Relaxed structures: Ia-3 Tm2O3(110) on P-3m1 La2O3(0001)

2 cells of Tm2O3(110) on 11 of La2O3(0001), with [001] along [5-4-10]; the film is strained by +1.5% and −4.8% in the plane and +1.7% along its normal. The learned potential PET-MAD placed the film on the substrate, for up to three pairs of terminations. DFT then relaxed up to 6 Å on each side of the interface, with the rest of the substrate held and the rest of the film rigid, and the same atoms of each slab alone.

The interface (66 La, 219 O and 80 Tm atoms), relaxed in r2SCAN+rVV10:
365
Lattice="-1.9621 10.1951 0 -13.7343 -3.3984 0 0 0 50.4" pbc="T T F"
O -13.736 -1.136 7.132
O -9.812 -1.136 7.132
O -5.888 -1.136 7.132
O -11.774 2.262 7.132
O -7.849 2.262 7.132
O -3.925 2.262 7.132
O -13.736 5.66 7.132
O -9.812 5.66 7.132
O -5.888 5.66 7.132
O -1.963 5.66 7.132
O -3.925 9.059 7.132
La -11.775 -2.271 7.76
La -13.737 1.127 7.76
La -9.813 1.127 7.76
La -5.889 1.127 7.76
La -1.965 1.127 7.76
La -11.775 4.525 7.76
La -7.851 4.525 7.76
La -3.927 4.525 7.76
La -9.813 7.924 7.76
La -5.889 7.924 7.76
La -1.965 7.924 7.76
O -13.732 -3.392 9.295
O -11.77 0.007 9.295
O -7.846 0.007 9.295
O -3.922 0.007 9.295
O -13.732 3.405 9.295
O -9.808 3.405 9.295
O -5.884 3.405 9.295
O -1.959 3.405 9.295
O -11.77 6.803 9.295
O -7.846 6.803 9.295
O -3.922 6.803 9.295
La -13.737 -1.135 10.789
La -9.813 -1.135 10.789
La -5.889 -1.135 10.789
La -11.775 2.263 10.789
La -7.851 2.263 10.789
La -3.927 2.263 10.789
La -13.737 5.662 10.789
La -9.813 5.662 10.789
La -5.889 5.662 10.789
La -1.965 5.662 10.789
La -3.927 9.06 10.789
O -11.77 -2.265 11.462
O -13.732 1.134 11.462
O -9.808 1.134 11.462
O -5.884 1.134 11.462
O -1.96 1.134 11.462
O -11.77 4.532 11.462
O -7.846 4.532 11.462
O -3.922 4.532 11.462
O -9.808 7.931 11.462
O -5.884 7.931 11.462
O -1.96 7.931 11.462
O -13.734 -1.133 13.228
O -9.81 -1.133 13.228
O -5.886 -1.133 13.228
O -11.772 2.266 13.228
O -7.848 2.266 13.228
O -3.924 2.266 13.228
O -13.734 5.664 13.228
O -9.81 5.664 13.228
O -5.886 5.664 13.228
O -1.962 5.664 13.228
O -3.924 9.062 13.228
La -11.772 -2.266 13.886
La -13.734 1.133 13.886
La -9.81 1.133 13.886
La -5.886 1.133 13.886
La -1.962 1.133 13.886
La -11.772 4.531 13.886
La -7.848 4.531 13.886
La -3.924 4.531 13.886
La -9.81 7.93 13.886
La -5.886 7.93 13.886
La -1.962 7.929 13.886
O -11.772 0 15.377
O -7.848 0 15.377
O -3.924 0 15.377
O 0 0 15.377
O -13.734 3.398 15.377
O -9.81 3.398 15.377
O -5.886 3.398 15.377
O -1.962 3.398 15.377
O -11.772 6.797 15.377
O -7.848 6.797 15.377
O -3.924 6.797 15.377
La -13.734 -1.133 16.867
La -9.81 -1.133 16.867
La -5.886 -1.133 16.867
La -11.772 2.266 16.867
La -7.848 2.266 16.867
La -3.924 2.266 16.867
La -13.734 5.664 16.867
La -9.81 5.664 16.867
La -5.886 5.664 16.867
La -1.962 5.664 16.867
La -3.924 9.062 16.867
O -11.772 -2.266 17.526
O -13.734 1.133 17.526
O -9.81 1.133 17.526
O -5.886 1.133 17.526
O -1.962 1.133 17.526
O -11.772 4.531 17.526
O -7.848 4.531 17.526
O -3.924 4.531 17.526
O -9.81 7.93 17.526
O -5.886 7.93 17.526
O -1.962 7.929 17.526
O -11.783 2.316 19.221
O -7.881 2.288 19.249
O -5.831 5.624 19.254
O -9.737 5.717 19.334
O -1.949 5.683 19.27
O -3.911 9.034 19.322
O -13.7 -1.157 19.439
O -9.803 -1.127 19.38
O -5.9 -1.138 19.442
O -13.787 5.687 19.366
O -4.032 2.174 19.529
La -1.962 1.084 19.921
La -13.701 1.247 19.949
La -11.685 -2.3 19.982
La -6.088 1.103 19.972
La -9.891 1.183 20.012
La -11.75 4.554 19.963
La -7.784 4.564 19.968
La -3.854 4.59 19.997
La -5.827 7.825 20.097
La -9.828 7.915 20.07
La -2.017 7.867 20.084
O -3.877 6.592 21.305
O -11.71 6.569 21.352
O -11.99 0.395 21.457
O -2.001 3.245 21.48
O -13.473 3.464 21.467
O -0.195 -0.028 21.611
O -8.23 0.567 21.58
O -9.674 3.561 21.599
O -7.428 6.539 21.602
O -6.161 3.389 21.675
O -3.8 -0.219 21.771
La -13.611 -1.051 22.504
La -4.116 2.098 22.56
O -9.535 8.158 22.6
O -11.597 -2.112 22.919
La -13.606 5.781 22.871
La -9.729 5.815 22.92
La -8.12 2.46 23.018
La -12.076 2.357 23.226
La -5.841 5.44 23.227
La -9.529 -0.986 23.275
La -3.753 9.399 23.284
La -5.495 -1.298 23.359
O -6.068 0.95 23.718
O -10.096 1.287 23.748
O -5.235 7.715 23.741
O -1.641 7.837 23.702
O -13.78 0.771 23.79
O -4.011 4 23.834
La -2.146 5.3 23.755
O -11.725 4.753 23.883
O -2.547 1.329 24.062
O -7.937 4.927 24.074
O -9.906 6.78 25.273
O -8.577 -0.434 25.483
O -12.319 1.909 25.692
O -1.844 3.914 25.715
O -13.675 6.217 25.719
O -7.032 8.393 25.666
Tm -6.945 1.193 25.755
Tm -3.449 2.499 25.822
Tm -15.27 4.768 25.793
O -2.928 6.435 25.812
O -3.315 9.248 25.797
Tm -10.313 0.943 25.919
Tm -11.609 5.676 25.871
O -5.837 5.707 25.892
Tm -4.822 7.54 25.885
O -11.491 -0.86 26.037
Tm -13.5 0.018 25.993
Tm -7.927 6.266 26.027
O -8.645 2.366 26.089
O -5.545 2.698 26.095
Tm -8.137 -1.626 27.289
O -3.52 0.851 27.284
O -13.858 -1.873 27.379
O -11.21 4.279 27.363
Tm -11.747 -2.438 27.456
O -6.746 0.162 27.542
O -14.516 3.701 27.506
Tm -5.766 4.253 27.543
Tm -2.165 5.239 27.454
O -7.875 4.821 27.591
O -11.613 7.065 27.629
Tm -4.891 -0.907 27.709
Tm -12.602 2.634 27.74
Tm -1.629 -0.017 27.831
O -3.626 3.695 27.8
O -13.948 0.92 27.94
O -8.316 7.55 27.895
O -4.969 8.287 27.919
O -10.743 1.545 27.973
Tm -9.334 3.307 27.956
Tm -3.857 2.058 29.224
Tm -11.669 5.519 29.236
O -11.764 -1.073 29.265
O -8.565 -0.77 29.316
O -5.834 5.732 29.294
Tm -13.884 -0.717 29.442
O -5.921 2.856 29.387
O -2.63 6.117 29.399
O -13.755 6.306 29.354
Tm -7.98 6.064 29.481
Tm -6.988 0.92 29.56
O -1.874 1.346 29.601
Tm -14.82 4.389 29.568
O -2.856 8.976 29.558
O -4.902 0.138 29.697
O -8.713 2.126 29.674
O -12.712 3.639 29.74
O -9.712 4.749 29.655
Tm -10.299 0.482 29.788
Tm -4.404 7.306 29.783
O -14.125 0.822 31.017
O -8.239 7.619 31.017
Tm -11.482 -2.494 31.052
O -3.585 3.256 31.069
Tm -5.596 4.303 31.052
O -11.433 6.655 31.069
O -10.876 1.931 31.332
O -4.99 8.728 31.332
O -13.493 -1.886 31.37
Tm -8.26 -1.677 31.35
Tm -1.395 0.023 31.351
Tm -9.243 3.421 31.351
O -7.607 4.911 31.37
Tm -2.374 5.12 31.35
Tm -5.04 -0.859 31.648
O -7.051 0.188 31.631
Tm -12.888 2.54 31.648
O -14.899 3.586 31.631
O -10.241 -0.777 31.683
O -4.355 6.02 31.683
Tm -14.034 -0.472 32.937
Tm -8.148 6.325 32.937
O -5.763 3.31 33.032
O -13.611 6.709 33.032
O -1.897 1.312 33.088
O -8.763 2.123 33.074
O -9.746 4.71 33.088
O -2.877 8.919 33.074
Tm -10.45 0.754 33.237
Tm -3.649 2.524 33.183
Tm -11.498 5.922 33.183
Tm -4.564 7.551 33.237
O -4.699 0.58 33.322
O -12.547 3.979 33.322
O -2.07 4.158 33.348
O -9.918 7.556 33.348
O -12.599 1.105 33.408
O -6.713 7.902 33.408
Tm -6.806 1.39 33.482
Tm -14.654 4.788 33.482
O -10.293 -0.829 34.75
Tm -1.245 0.149 34.822
Tm -9.094 3.547 34.822
O -4.407 5.968 34.75
O -13.579 -1.416 34.867
O -7.693 5.381 34.867
O -6.94 -0.239 34.957
O -14.788 3.16 34.957
Tm -11.697 -2.525 35.076
Tm -4.827 -0.829 35.076
Tm -12.675 2.57 35.076
Tm -5.811 4.271 35.076
O -10.561 1.982 35.197
O -4.675 8.778 35.197
Tm -8.412 -1.802 35.329
O -3.927 3.161 35.286
Tm -2.526 4.995 35.329
O -11.775 6.559 35.286
O -7.211 2.573 35.401
O -15.059 5.972 35.401
Tm -10.697 0.354 36.67
O -4.901 0.637 36.744
O -12.749 4.036 36.744
Tm -4.811 7.151 36.67
O -1.698 0.986 36.805
O -12.804 1.165 36.832
O -9.546 4.384 36.805
O -6.918 7.961 36.832
Tm -7.053 0.989 36.914
Tm -14.901 4.388 36.914
Tm -13.853 -0.777 36.97
Tm -7.967 6.019 36.97
O -11.74 -1.566 37.121
O -8.741 -0.378 37.078
O -1.872 3.833 37.064
O -5.854 5.231 37.121
O -2.855 6.419 37.078
O -9.72 7.232 37.064
Tm -3.468 2.217 37.215
Tm -11.316 5.615 37.215
O -7.247 2.541 38.523
O -15.096 5.939 38.523
Tm -4.621 -0.818 38.587
O -10.477 1.523 38.612
Tm -12.469 2.58 38.587
O -4.591 8.32 38.612
Tm -8.252 -1.702 38.873
O -6.637 -0.183 38.88
Tm -1.406 0.034 38.857
O -14.485 3.215 38.88
Tm -9.254 3.433 38.857
O -4.006 3.619 38.866
Tm -2.366 5.095 38.873
O -11.854 7.017 38.866
Tm -11.917 -2.528 39.158
O -13.921 -1.472 39.181
O -3.403 0.93 39.229
O -11.251 4.328 39.229
Tm -6.031 4.268 39.158
O -8.035 5.325 39.181
Tm -7.178 1.194 40.513
Tm -15.026 4.593 40.513
O -8.778 -0.412 40.619
O -12.643 1.61 40.646
O -2.892 6.385 40.619
O -6.757 8.407 40.646
O -1.913 3.832 40.705
O -9.762 7.23 40.705
Tm -10.544 0.8 40.8
Tm -4.658 7.597 40.8
Tm -3.592 2.44 40.904
O -8.963 2.496 40.89
Tm -11.441 5.838 40.904
O -3.077 9.293 40.89
O -11.634 -1.157 40.986
O -5.755 2.833 40.992
O -5.748 5.64 40.986
O -13.603 6.231 40.992
Tm -13.733 -0.368 41.279
Tm -7.847 6.429 41.279
Tm -8.074 -1.541 42.43
O -3.368 0.835 42.369
O -11.216 4.234 42.369
Tm -2.188 5.256 42.43
O -6.723 0.314 42.458
O -14.571 3.713 42.458
Tm -11.691 -2.585 42.6
Tm -4.864 -0.842 42.648
Tm -12.712 2.557 42.648
Tm -5.805 4.212 42.6
O -13.776 -2.073 42.781
Tm -1.612 -0.163 42.831
Tm -9.46 3.235 42.831
O -7.89 4.723 42.781
O -10.72 1.458 42.918
O -3.77 3.891 42.871
O -11.619 7.29 42.871
O -4.834 8.254 42.918
O -14.081 0.943 43.006
O -8.194 7.74 43.006

The strained slab of Ia-3 Tm2O3(110) alone (120 O and 80 Tm atoms), relaxed in r2SCAN+rVV10:
200
Lattice="-1.9621 10.1951 0 -13.7343 -3.3984 0 0 0 30.72" pbc="T T F"
O -8.676 -0.286 6.805
O -1.876 3.602 6.789
O -2.79 6.511 6.806
O -9.724 7.001 6.789
Tm -7.256 1.297 6.858
O -12.522 1.675 6.85
Tm -15.104 4.695 6.858
O -6.636 8.472 6.85
O -5.66 2.731 7.033
O -13.508 6.129 7.033
Tm -10.509 0.852 7.072
Tm -3.582 2.476 7.139
Tm -11.43 5.875 7.139
Tm -4.623 7.649 7.072
O -8.91 2.443 7.18
O -3.023 9.24 7.18
O -11.562 -0.957 7.304
Tm -13.597 -0.177 7.296
O -5.676 5.84 7.304
Tm -7.711 6.62 7.296
Tm -8.104 -1.569 8.419
Tm -2.218 5.228 8.419
O -3.426 0.887 8.479
O -11.274 4.285 8.479
O -6.709 0.31 8.62
O -14.558 3.708 8.62
Tm -11.74 -2.524 8.698
O -13.821 -1.903 8.694
Tm -5.853 4.272 8.698
O -7.935 4.894 8.694
Tm -4.821 -0.805 8.815
Tm -12.669 2.593 8.815
O -3.707 3.668 8.883
O -11.556 7.066 8.883
Tm -1.546 -0.056 9.091
O -14.056 0.896 9.112
O -10.791 1.512 9.091
Tm -9.394 3.343 9.091
O -8.169 7.693 9.112
O -4.904 8.309 9.091
Tm -3.851 2.069 10.438
Tm -11.699 5.467 10.438
O -11.751 -1.086 10.471
O -8.538 -0.743 10.494
O -5.865 5.711 10.471
O -2.651 6.054 10.494
O -5.917 2.858 10.565
O -13.765 6.256 10.565
Tm -13.881 -0.715 10.651
Tm -6.992 0.923 10.716
Tm -14.84 4.322 10.716
Tm -7.995 6.082 10.651
O -1.877 1.352 10.824
O -8.728 2.141 10.802
O -9.726 4.751 10.824
O -2.842 8.938 10.802
O -4.888 0.171 10.871
Tm -10.298 0.483 10.946
O -12.736 3.57 10.871
Tm -4.412 7.28 10.946
Tm -11.486 -2.5 12.233
O -14.13 0.817 12.198
Tm -5.6 4.297 12.233
O -8.243 7.614 12.198
O -3.589 3.251 12.25
O -11.437 6.649 12.25
Tm -8.264 -1.682 12.531
Tm -1.399 0.018 12.532
O -10.88 1.926 12.513
Tm -9.247 3.416 12.532
Tm -2.378 5.115 12.531
O -4.994 8.722 12.513
O -13.497 -1.891 12.551
O -7.611 4.905 12.551
Tm -5.044 -0.864 12.829
O -7.055 0.182 12.812
Tm -12.892 2.534 12.829
O -14.903 3.581 12.812
O -10.246 -0.783 12.864
O -4.36 6.014 12.864
Tm -14.038 -0.478 14.118
Tm -8.152 6.319 14.118
O -5.767 3.305 14.213
O -13.615 6.703 14.213
O -1.902 1.306 14.269
O -8.767 2.117 14.255
O -9.75 4.705 14.269
O -2.881 8.914 14.255
Tm -10.455 0.748 14.418
Tm -3.654 2.518 14.364
Tm -11.502 5.917 14.364
Tm -4.569 7.545 14.418
O -4.703 0.575 14.503
O -12.551 3.973 14.503
O -2.074 4.152 14.529
O -9.923 7.551 14.529
O -12.604 1.1 14.589
O -6.718 7.896 14.589
Tm -6.81 1.385 14.663
Tm -14.659 4.783 14.663
O -10.298 -0.835 15.931
O -4.412 5.962 15.931
O -13.583 -1.422 16.048
Tm -1.25 0.143 16.003
Tm -9.098 3.542 16.003
O -7.697 5.375 16.048
O -6.944 -0.244 16.138
O -14.792 3.154 16.138
Tm -11.701 -2.531 16.257
Tm -4.831 -0.834 16.257
Tm -12.679 2.564 16.257
Tm -5.815 4.266 16.257
O -10.565 1.976 16.378
O -4.679 8.773 16.378
Tm -8.417 -1.808 16.51
O -3.931 3.155 16.467
Tm -2.531 4.989 16.51
O -11.78 6.554 16.467
O -7.215 2.568 16.582
O -15.064 5.966 16.582
Tm -10.701 0.348 17.851
O -4.905 0.632 17.925
O -12.754 4.03 17.925
Tm -4.815 7.145 17.851
O -1.702 0.98 17.986
O -12.808 1.159 18.013
O -9.55 4.379 17.986
O -6.922 7.956 18.013
Tm -7.057 0.984 18.095
Tm -14.905 4.382 18.095
Tm -13.857 -0.783 18.151
O -1.876 3.828 18.245
Tm -7.971 6.014 18.151
O -9.724 7.226 18.245
O -11.745 -1.572 18.302
O -8.745 -0.383 18.259
O -5.858 5.225 18.302
O -2.859 6.414 18.259
Tm -3.472 2.212 18.396
Tm -11.32 5.61 18.396
O -7.252 2.535 19.703
O -15.1 5.933 19.703
Tm -4.625 -0.824 19.768
O -10.482 1.518 19.793
Tm -12.474 2.575 19.768
O -4.595 8.315 19.793
Tm -1.41 0.029 20.038
Tm -9.259 3.427 20.038
O -4.011 3.614 20.047
O -11.859 7.012 20.047
Tm -8.257 -1.707 20.054
O -6.641 -0.189 20.061
O -14.489 3.21 20.061
Tm -2.371 5.09 20.054
Tm -11.922 -2.534 20.339
Tm -6.036 4.263 20.339
O -13.925 -1.478 20.361
O -3.407 0.925 20.41
O -11.256 4.323 20.41
O -8.039 5.319 20.361
Tm -7.182 1.189 21.694
Tm -15.03 4.587 21.694
O -8.782 -0.418 21.8
O -12.648 1.604 21.827
O -2.896 6.379 21.8
O -6.762 8.401 21.827
O -1.918 3.826 21.886
O -9.766 7.224 21.886
Tm -10.549 0.795 21.981
Tm -4.663 7.591 21.981
Tm -3.597 2.434 22.085
O -8.967 2.49 22.071
Tm -11.445 5.833 22.085
O -3.081 9.287 22.071
O -11.638 -1.162 22.167
O -5.76 2.827 22.172
O -5.752 5.634 22.167
O -13.608 6.226 22.172
Tm -13.738 -0.374 22.46
Tm -7.852 6.423 22.46
Tm -8.078 -1.547 23.611
O -6.727 0.309 23.639
O -3.372 0.83 23.55
O -14.575 3.707 23.639
O -11.22 4.228 23.55
Tm -2.192 5.25 23.611
Tm -11.696 -2.59 23.781
Tm -4.868 -0.847 23.829
Tm -12.717 2.551 23.829
Tm -5.809 4.206 23.781
O -13.78 -2.079 23.962
Tm -1.616 -0.169 24.012
Tm -9.464 3.23 24.012
O -7.894 4.718 23.962
O -10.724 1.452 24.099
O -3.775 3.886 24.052
O -11.623 7.284 24.052
O -4.838 8.249 24.099
O -14.085 0.938 24.187
O -8.199 7.735 24.187

The interface (66 La, 219 O and 80 Tm atoms), relaxed in r2SCAN+rVV10:
365
Lattice="-1.9621 10.1951 0 -13.7343 -3.3984 0 0 0 50.4" pbc="T T F"
O -13.736 -1.136 7.189
O -9.812 -1.136 7.189
O -5.888 -1.136 7.189
O -11.774 2.262 7.189
O -7.849 2.262 7.189
O -3.925 2.262 7.189
O -13.736 5.66 7.189
O -9.812 5.66 7.189
O -5.888 5.66 7.189
O -1.963 5.66 7.189
O -3.925 9.059 7.189
La -11.775 -2.271 7.817
La -13.737 1.127 7.817
La -9.813 1.127 7.817
La -5.889 1.127 7.817
La -1.965 1.127 7.817
La -11.775 4.525 7.817
La -7.851 4.525 7.817
La -3.927 4.525 7.817
La -9.813 7.924 7.817
La -5.889 7.924 7.817
La -1.965 7.924 7.817
O -13.732 -3.392 9.352
O -11.77 0.007 9.352
O -7.846 0.007 9.352
O -3.922 0.007 9.352
O -13.732 3.405 9.352
O -9.808 3.405 9.352
O -5.884 3.405 9.352
O -1.959 3.405 9.352
O -11.77 6.803 9.352
O -7.846 6.803 9.352
O -3.922 6.803 9.352
La -13.737 -1.135 10.846
La -9.813 -1.135 10.846
La -5.889 -1.135 10.846
La -11.775 2.263 10.846
La -7.851 2.263 10.846
La -3.927 2.263 10.846
La -13.737 5.662 10.846
La -9.813 5.662 10.846
La -5.889 5.662 10.846
La -1.965 5.662 10.846
La -3.927 9.06 10.846
O -11.77 -2.265 11.519
O -13.732 1.134 11.519
O -9.808 1.134 11.519
O -5.884 1.134 11.519
O -1.96 1.134 11.519
O -11.77 4.532 11.519
O -7.846 4.532 11.519
O -3.922 4.532 11.519
O -9.808 7.931 11.519
O -5.884 7.931 11.519
O -1.96 7.931 11.519
O -13.734 -1.133 13.285
O -9.81 -1.133 13.285
O -5.886 -1.133 13.285
O -11.772 2.266 13.285
O -7.848 2.266 13.285
O -3.924 2.266 13.285
O -13.734 5.664 13.285
O -9.81 5.664 13.285
O -5.886 5.664 13.285
O -1.962 5.664 13.285
O -3.924 9.062 13.285
La -11.772 -2.266 13.943
La -13.734 1.133 13.943
La -9.81 1.133 13.943
La -5.886 1.133 13.943
La -1.962 1.133 13.943
La -11.772 4.531 13.943
La -7.848 4.531 13.943
La -3.924 4.531 13.943
La -9.81 7.93 13.943
La -5.886 7.93 13.943
La -1.962 7.929 13.943
O -11.772 0 15.434
O -7.848 0 15.434
O -3.924 0 15.434
O 0 0 15.434
O -13.734 3.398 15.434
O -9.81 3.398 15.434
O -5.886 3.398 15.434
O -1.962 3.398 15.434
O -11.772 6.797 15.434
O -7.848 6.797 15.434
O -3.924 6.797 15.434
La -13.734 -1.133 16.925
La -9.81 -1.133 16.925
La -5.886 -1.133 16.925
La -11.772 2.266 16.925
La -7.848 2.266 16.925
La -3.924 2.266 16.925
La -13.734 5.664 16.925
La -9.81 5.664 16.925
La -5.886 5.664 16.925
La -1.962 5.664 16.925
La -3.924 9.062 16.925
O -11.772 -2.266 17.583
O -13.734 1.133 17.583
O -9.81 1.133 17.583
O -5.886 1.133 17.583
O -1.962 1.133 17.583
O -11.772 4.531 17.583
O -7.848 4.531 17.583
O -3.924 4.531 17.583
O -9.81 7.93 17.583
O -5.886 7.93 17.583
O -1.962 7.929 17.583
O -9.754 -1.112 19.326
O -7.849 2.274 19.294
O -11.829 2.366 19.284
O -5.763 5.689 19.335
O -5.859 -1.129 19.449
O -9.701 5.732 19.376
O -1.938 5.693 19.373
O -3.959 8.933 19.423
O -13.809 -1.181 19.499
O -4.033 2.122 19.501
O -13.79 5.658 19.54
La -11.649 -2.17 20.029
La -2.009 1.028 20.003
La -6.096 1.117 20.026
La -7.749 4.532 20.012
La -11.673 4.561 20.039
La -13.643 1.228 20.06
La -9.918 1.195 20.062
La -3.844 4.479 20.052
La -5.963 7.864 20.146
La -1.978 7.895 20.087
La -9.84 7.966 20.065
O -11.841 0.076 21.119
O -11.565 6.758 21.316
O -5.917 3.43 21.548
O -9.65 3.594 21.51
O -8.345 0.438 21.603
O -7.343 6.42 21.607
O -2.163 3.097 21.653
O -13.433 3.434 21.685
O -2.337 10.08 21.663
O -3.705 5.971 21.935
O -3.953 -0.162 22.083
La -13.688 -1.207 22.478
La -4.344 2.079 22.694
La -13.582 5.708 22.726
O -11.638 -2.217 22.75
La -9.618 5.898 22.796
O -9.345 8.204 22.768
La -9.547 -1.067 23.136
La -5.731 5.447 23.146
La -8.335 2.407 23.212
O -13.681 0.794 23.679
La -12.164 2.542 23.744
La -2.186 5.022 23.694
La -3.617 9.399 23.654
O -10.274 1.135 23.805
O -6.393 1.307 23.751
O -11.542 4.971 23.751
La -5.508 -1.086 23.856
O -5.343 7.726 23.933
O -7.958 4.764 23.966
O -15.301 5.035 23.998
O -3.876 3.548 24.263
O -1.305 1.473 24.427
O -8.219 -0.471 25.388
O -9.787 6.746 25.485
O -11.366 -1.33 25.603
Tm -13.409 -0.387 25.629
O -4.695 0.602 25.614
O -2.74 6.311 25.557
O -13.062 3.964 25.715
O -5.746 5.336 25.669
Tm -7.791 6.033 25.762
Tm -3.053 2.154 25.866
Tm -11.429 5.4 25.912
Tm -10.149 0.524 25.965
Tm -6.847 1.192 26.019
O -8.767 2.264 25.984
O -1.598 3.809 25.971
Tm -4.699 7.206 26.007
O -12.158 1.344 26.085
Tm -15.12 4.541 26.088
O -6.94 7.962 26.192
O -3.407 8.968 26.18
Tm -8.121 -1.833 27.184
O -10.783 4.083 27.438
O -13.584 -1.439 27.519
O -3.848 3.339 27.55
Tm -2.406 5.051 27.455
O -11.699 6.756 27.529
Tm -11.484 -2.201 27.607
Tm -4.583 -0.566 27.613
O -2.866 0.814 27.584
Tm -12.574 2.802 27.624
O -7.785 5.219 27.64
O -6.701 -0.201 27.735
Tm -5.638 4.487 27.698
O -14.563 6.04 27.698
O -9.824 -0.619 27.839
O -6.68 2.581 27.794
Tm -0.933 0.042 27.928
O -14.69 3.191 27.873
Tm -8.8 3.327 27.904
O -4.207 6.193 27.883
O -12.282 1.235 29.162
O -6.399 8.04 29.172
Tm -3.191 2.177 29.295
O -1.82 4.029 29.333
Tm -11.042 5.588 29.283
O -9.654 7.444 29.254
O -8.918 1.784 29.411
O -3.034 8.61 29.409
Tm -13.671 -0.469 29.526
Tm -6.808 1.192 29.508
Tm -14.657 4.652 29.518
O -4.704 0.624 29.623
O -12.553 4.044 29.607
Tm -7.8 6.327 29.557
O -11.779 -1.571 29.73
Tm -10.408 0.247 29.779
O -9.226 4.607 29.85
O -5.938 5.221 29.779
Tm -4.548 7.073 29.809
O -1.31 1.228 29.861
Tm -4.815 -0.986 31.11
Tm -12.663 2.413 31.11
O -6.867 2.696 31.184
O -3.664 3.045 31.245
O -14.716 6.095 31.184
O -11.512 6.443 31.245
O -6.922 -0.175 31.272
O -14.77 3.223 31.272
Tm -9.019 3.048 31.354
Tm -2.085 4.68 31.41
Tm -9.933 8.078 31.41
Tm -3.133 9.845 31.354
O -9.724 -0.904 31.504
O -10.707 1.681 31.519
O -3.838 5.892 31.504
O -4.821 8.478 31.519
O -13.707 0.493 31.561
O -7.82 7.289 31.561
Tm -11.32 -2.521 31.655
Tm -5.434 4.276 31.655
O -1.376 1.182 32.909
Tm -6.581 1.264 32.944
O -9.224 4.581 32.909
Tm -14.429 4.662 32.944
O -4.57 0.218 32.961
O -12.418 3.616 32.961
O -11.861 -1.107 33.224
Tm -10.228 0.383 33.242
Tm -3.359 2.082 33.242
Tm -11.207 5.48 33.242
O -5.975 5.689 33.224
Tm -4.342 7.18 33.242
O -8.592 1.872 33.262
O -2.706 8.669 33.262
Tm -13.873 -0.499 33.54
O -2.15 3.946 33.523
Tm -7.987 6.298 33.54
O -9.998 7.344 33.523
O -5.34 2.981 33.574
O -13.189 6.379 33.574
Tm -1.285 -0.112 34.829
Tm -9.133 3.286 34.829
O -6.748 0.272 34.923
O -14.596 3.67 34.923
O -9.748 -0.916 34.966
O -10.731 1.671 34.98
O -3.862 5.881 34.966
O -4.845 8.468 34.98
Tm -11.436 -2.285 35.129
Tm -4.635 -0.515 35.075
Tm -12.483 2.883 35.075
Tm -5.55 4.512 35.129
O -13.532 0.94 35.214
O -3.055 1.119 35.239
O -10.904 4.518 35.239
O -7.646 7.737 35.214
O -13.585 -1.933 35.3
O -7.699 4.863 35.3
Tm -7.791 -1.649 35.373
Tm -1.905 5.148 35.373
O -5.393 2.929 36.642
O -13.241 6.327 36.642
Tm -10.079 0.508 36.714
Tm -4.193 7.305 36.714
O -8.678 2.342 36.759
O -2.039 3.519 36.848
O -9.887 6.918 36.848
O -2.792 9.139 36.759
Tm -13.66 -0.469 36.968
Tm -6.796 1.233 36.968
Tm -14.644 4.631 36.968
Tm -7.774 6.328 36.968
O -11.546 -1.057 37.088
O -5.66 5.74 37.088
O -4.912 0.122 37.178
Tm -3.512 1.956 37.221
O -12.761 3.52 37.178
Tm -11.36 5.354 37.221
O -8.196 -0.466 37.293
O -2.31 6.331 37.293
Tm -11.671 -2.7 38.632
Tm -5.784 4.097 38.632
O -13.74 1.004 38.685
O -7.854 7.801 38.685
O -13.775 -1.874 38.76
O -10.539 1.343 38.763
O -7.889 4.923 38.76
O -4.652 8.139 38.763
Tm -8.95 2.977 38.919
Tm -2.158 4.774 38.889
Tm -10.006 8.172 38.889
Tm -3.063 9.773 38.919
O -2.872 0.814 39.052
O -6.845 2.151 39.115
O -3.822 3.367 39.071
O -10.72 4.213 39.052
O -14.693 5.55 39.115
O -11.67 6.765 39.071
Tm -4.459 -0.785 39.162
Tm -12.307 2.614 39.162
O -11.469 -1.494 40.525
O -8.256 -0.486 40.521
Tm -13.488 -0.445 40.481
O -5.583 5.303 40.525
O -2.37 6.31 40.521
Tm -7.602 6.352 40.481
Tm -10.248 0.408 40.829
O -1.735 3.641 40.842
O -9.583 7.039 40.842
Tm -4.362 7.204 40.829
O -4.983 0.58 40.862
O -12.831 3.979 40.862
Tm -3.343 2.115 40.969
Tm -11.191 5.514 40.969
O -12.249 1.285 41.146
O -9.03 2.337 41.115
O -6.363 8.082 41.146
O -3.144 9.134 41.115
Tm -6.996 1.251 41.269
Tm -14.844 4.65 41.269
Tm -8.257 -1.71 42.413
Tm -2.371 5.087 42.413
O -13.674 -1.434 42.468
O -3.87 3.491 42.53
O -7.788 5.363 42.468
O -11.718 6.89 42.53
Tm -11.517 -2.157 42.639
Tm -4.626 -0.618 42.645
Tm -12.474 2.781 42.645
Tm -5.631 4.639 42.639
O -10.058 -0.48 42.834
O -2.974 0.69 42.803
O -6.784 2.737 42.847
O -10.822 4.089 42.803
O -14.632 6.136 42.847
O -4.172 6.317 42.834
Tm -0.913 0.167 42.903
Tm -8.761 3.566 42.903
O -6.666 -0.364 42.972
O -14.514 3.035 42.972
